Relaxed structures from a DFT study of Al on Zr's site in ZrN (Fm-3m)

They can include metastable forms and reference structures, such as a clean host or a free molecule. Learned potentials proposed many of the starting structures, and made any amorphous part.

A periodic cell (AlN64Zr63), relaxed in PBEsol:
128
Lattice="0 9.1045 9.1045 9.1045 0 9.1045 9.1045 9.1045 0" pbc="T T T"
N 9.103 9.106 2.133
N 2.276 2.279 2.278
Zr 4.542 2.291 2.255
N 4.55 4.554 2.269
Zr 6.846 4.561 2.288
N 6.824 6.828 2.278
Zr 6.849 9.106 2.283
Zr 11.357 9.106 2.283
N 9.102 6.839 4.55
Zr 6.814 6.852 4.545
Zr 11.39 6.852 4.545
N 6.834 9.106 4.549
N 11.371 9.106 4.549
Zr 6.814 11.36 4.545
N 9.102 11.374 4.55
Zr 11.39 11.359 4.545
Zr 4.552 0.001 4.551
N 4.55 2.271 4.552
Zr 6.814 2.256 4.559
N 2.267 4.554 4.552
Zr 4.551 4.554 4.552
N 6.832 4.554 4.552
Zr 9.1 4.554 4.551
N 4.55 6.836 4.552
Zr 9.102 9.106 4.565
Zr 4.556 2.291 6.849
N 6.824 2.279 6.826
Zr 6.847 4.546 6.816
Zr 11.357 4.546 6.816
N 4.55 4.554 6.835
N 9.102 4.55 6.836
N 2.276 6.828 6.826
Zr 4.542 6.816 6.849
N 6.816 6.82 6.818
Zr 9.104 6.811 6.844
N 11.389 6.82 6.818
Zr 13.661 6.816 6.849
N 4.548 9.106 6.837
Zr 6.843 9.106 6.811
N 9.103 9.106 6.825
Zr 11.362 9.106 6.811
N 13.657 9.106 6.837
N 6.816 11.392 6.818
Zr 9.104 11.401 6.844
N 11.389 11.392 6.818
N 9.102 13.662 6.836
Zr 11.357 13.665 6.816
Zr 9.103 2.286 6.85
Zr 9.103 15.926 6.85
Al 9.102 0.001 9.104
N 9.103 2.136 9.104
Zr 4.551 4.554 9.104
N 6.835 4.552 9.104
Zr 9.102 4.567 9.104
N 11.37 4.552 9.104
Zr 13.656 4.554 9.104
N 4.547 6.838 9.104
Zr 6.81 6.848 9.104
N 9.103 6.827 9.104
Zr 11.396 6.848 9.104
N 13.658 6.838 9.104
Zr 2.281 6.853 9.104
Zr 15.924 6.853 9.104
N 2.132 9.106 9.104
Zr 4.565 9.106 9.104
N 6.824 9.106 9.104
Zr 9.102 9.106 9.104
N 11.382 9.106 9.104
Zr 13.643 9.106 9.104
N 16.073 9.106 9.104
Zr 2.281 11.359 9.104
N 4.547 11.374 9.104
Zr 6.81 11.364 9.104
N 9.103 11.385 9.104
Zr 11.396 11.364 9.104
N 13.658 11.374 9.104
Zr 15.924 11.359 9.104
Zr 9.102 13.646 9.104
N 6.835 13.66 9.104
N 11.37 13.66 9.104
N 9.103 16.076 9.104
Zr 9.103 2.286 11.358
Zr 6.846 4.546 11.392
Zr 11.357 4.546 11.392
N 9.102 4.551 11.372
Zr 4.542 6.816 11.359
N 6.816 6.82 11.39
Zr 9.104 6.812 11.363
N 11.389 6.82 11.39
Zr 13.661 6.816 11.359
N 4.548 9.106 11.371
Zr 6.843 9.107 11.396
N 9.103 9.106 11.382
Zr 11.362 9.106 11.397
N 13.657 9.106 11.371
N 6.816 11.392 11.39
Zr 9.104 11.4 11.363
N 11.389 11.392 11.39
Zr 13.661 11.396 11.359
N 15.929 11.384 11.382
N 9.102 13.662 11.372
Zr 11.357 13.665 11.392
N 13.654 13.658 11.374
Zr 9.103 15.926 11.358
N 11.38 15.932 11.382
Zr 9.101 9.106 13.643
Zr 9.1 4.554 13.656
N 9.102 6.838 13.658
Zr 6.814 6.852 13.663
Zr 11.39 6.852 13.663
N 6.834 9.106 13.659
N 11.371 9.106 13.659
Zr 13.656 9.105 13.656
N 9.102 11.374 13.658
Zr 11.39 11.359 13.663
N 13.655 11.376 13.656
N 11.371 13.658 13.656
Zr 13.655 13.659 13.656
N 15.936 13.658 13.656
N 13.654 15.941 13.656
Zr 6.849 9.106 15.925
Zr 11.357 9.106 15.925
N 11.38 11.384 15.93
N 13.654 13.658 15.939
Zr 15.951 13.665 15.921
N 15.929 15.932 15.93
Zr 13.646 11.396 15.953
N 9.103 9.106 16.074
